Relaxed structures: I-42d CuAlS2(110) on Fm-3m HfO2(110)

1 cell of CuAlS2(110) on 2 of HfO2(110), with [1-1-1] along [1-1-2]; the film is strained by −3.5% and −4.5% in the plane and +3.6% along its normal. The learned potential PET-MAD placed the film on the substrate, for up to three pairs of terminations. DFT then relaxed up to 6 Å on each side of the interface, with the rest of the substrate held and the rest of the film rigid, and the same atoms of each slab alone.

The interface (10 Al, 10 Cu, 22 Hf, 44 O and 20 S atoms), relaxed in r2SCAN+rVV10:
106
Lattice="3.5624 5.0379 0 -3.5624 5.0379 0 0 0 51.2" pbc="T T F"
O -1.781 3.824 6.708
O 1.782 3.824 6.708
O -1.781 6.25 6.71
O 1.782 6.25 6.71
Hf 0.001 5.034 6.965
Hf 0.001 10.072 6.965
Hf -1.779 2.517 8.363
Hf -1.779 7.555 8.363
O 0.001 1.262 8.535
O 0.002 3.763 8.534
O 0.001 6.3 8.535
O 0.002 8.801 8.534
O -1.781 3.783 10.315
O 1.782 3.783 10.315
O -1.78 6.3 10.315
O 1.782 6.3 10.315
Hf -0.001 5.038 10.387
Hf 3.562 5.038 10.387
O 0 1.26 12.1
Hf -1.781 2.519 12.1
Hf 1.781 2.519 12.1
O 0 3.779 12.1
O 0 6.297 12.1
O 0 8.816 12.1
Hf 0 0 13.882
O -1.781 3.779 13.882
O 1.781 3.779 13.882
Hf 0 5.038 13.882
O -1.781 6.297 13.882
O 1.781 6.297 13.882
O 0 1.26 15.663
Hf -1.781 2.519 15.663
Hf 1.781 2.519 15.663
O 0 3.779 15.663
O 0 6.297 15.663
O 0 8.816 15.663
Hf 0 0 17.444
O -1.781 3.779 17.444
O 1.781 3.779 17.444
Hf 0 5.038 17.444
O -1.781 6.297 17.444
O 1.781 6.297 17.444
O 0 1.26 19.225
Hf -1.781 2.519 19.225
Hf 1.781 2.519 19.225
O 0 3.779 19.225
O 0 6.297 19.225
O 0 8.816 19.225
O -1.771 3.611 20.957
Hf 0.012 5.005 21.016
O 1.789 6.148 21.029
Hf -0.019 10.034 20.98
O 1.773 3.608 21.069
O -1.794 6.126 21.078
Hf -1.793 2.62 22.788
O -0.159 3.978 22.796
O 0.158 9.035 22.755
O 0.059 6.469 22.917
Hf -1.782 7.474 22.928
O -0.071 1.44 22.987
O 1.808 3.901 24.255
O -1.853 3.605 24.645
Hf 0.022 4.984 24.61
Hf 0 10.042 24.561
O -1.756 6.199 24.735
O 1.753 6.164 25.191
Al -1.767 2.577 26.271
Cu -1.857 7.226 26.677
S 0.056 3.75 26.793
S -0.114 8.749 26.817
S 1.759 6.42 28.401
Cu 0.103 4.952 28.73
Al 3.422 5.013 28.683
S -1.805 6.179 28.659
Al -1.827 7.448 30.528
Cu 1.712 7.373 30.468
S -0.061 8.786 30.521
S -0.053 3.718 30.589
S -1.817 6.281 32.44
Al -0.047 4.943 32.464
S 1.732 6.266 32.495
Cu -0.038 9.937 32.459
S -0.051 3.749 34.366
Cu -1.821 7.421 34.406
Al 1.735 7.46 34.397
S -0.034 8.799 34.423
Cu -0.038 4.899 36.324
S 1.746 6.281 36.305
Al -0.047 9.98 36.33
S -1.831 6.266 36.361
S -0.051 8.787 38.231
S -0.034 3.761 38.289
Cu 1.742 7.421 38.272
Al -1.827 7.46 38.262
Al -0.022 4.953 40.179
S -1.803 6.292 40.203
S 1.738 6.298 40.217
Cu -0.039 9.951 40.171
S 0.002 3.686 42.023
Al 1.697 7.501 42.139
S -0.113 8.788 42.12
Cu -1.842 7.217 42.375
Cu -0.124 5.337 43.443
Al 0.117 0.413 43.537
S 1.768 6.389 44.067
S -1.756 6.34 44.48

The strained slab of I-42d CuAlS2(110) alone (10 Al, 10 Cu and 20 S atoms), relaxed in r2SCAN+rVV10:
40
Lattice="3.5624 5.0379 0 -3.5624 5.0379 0 0 0 32" pbc="T T F"
S -0.004 3.874 6.847
S -0.047 8.946 7.291
Al -1.687 2.973 7.806
Cu 1.611 2.852 7.896
Cu -0.076 4.753 8.958
Al 3.446 5.023 9.217
S 1.639 6.315 9.231
S -1.812 6.248 9.338
S -0.077 8.867 11.138
Al 1.726 2.481 11.186
S -0.049 3.825 11.158
Cu 1.714 7.488 11.188
Cu 3.495 4.948 13.095
Al -0.077 4.992 13.101
S -1.846 6.331 13.076
S 1.702 6.316 13.132
Cu 1.713 2.433 15.043
S -0.08 3.798 15.003
Al 1.706 7.509 15.033
S -0.064 8.848 15.06
S 1.717 6.331 16.941
Cu -0.068 4.948 16.96
Al 3.486 4.992 16.966
S -1.86 6.316 16.997
Al 1.706 2.471 18.899
S -0.064 3.811 18.925
Cu 1.713 7.471 18.908
S -0.08 8.836 18.868
Al -0.052 5.003 20.816
Cu 3.494 4.962 20.808
S -1.832 6.342 20.84
S 1.709 6.348 20.853
S -0.027 3.735 22.659
Al 1.667 7.551 22.776
S -0.142 8.837 22.757
Cu -1.871 7.266 23.012
Cu -0.153 5.387 24.079
Al 0.088 0.463 24.174
S 1.739 6.439 24.703
S -1.785 6.39 25.116
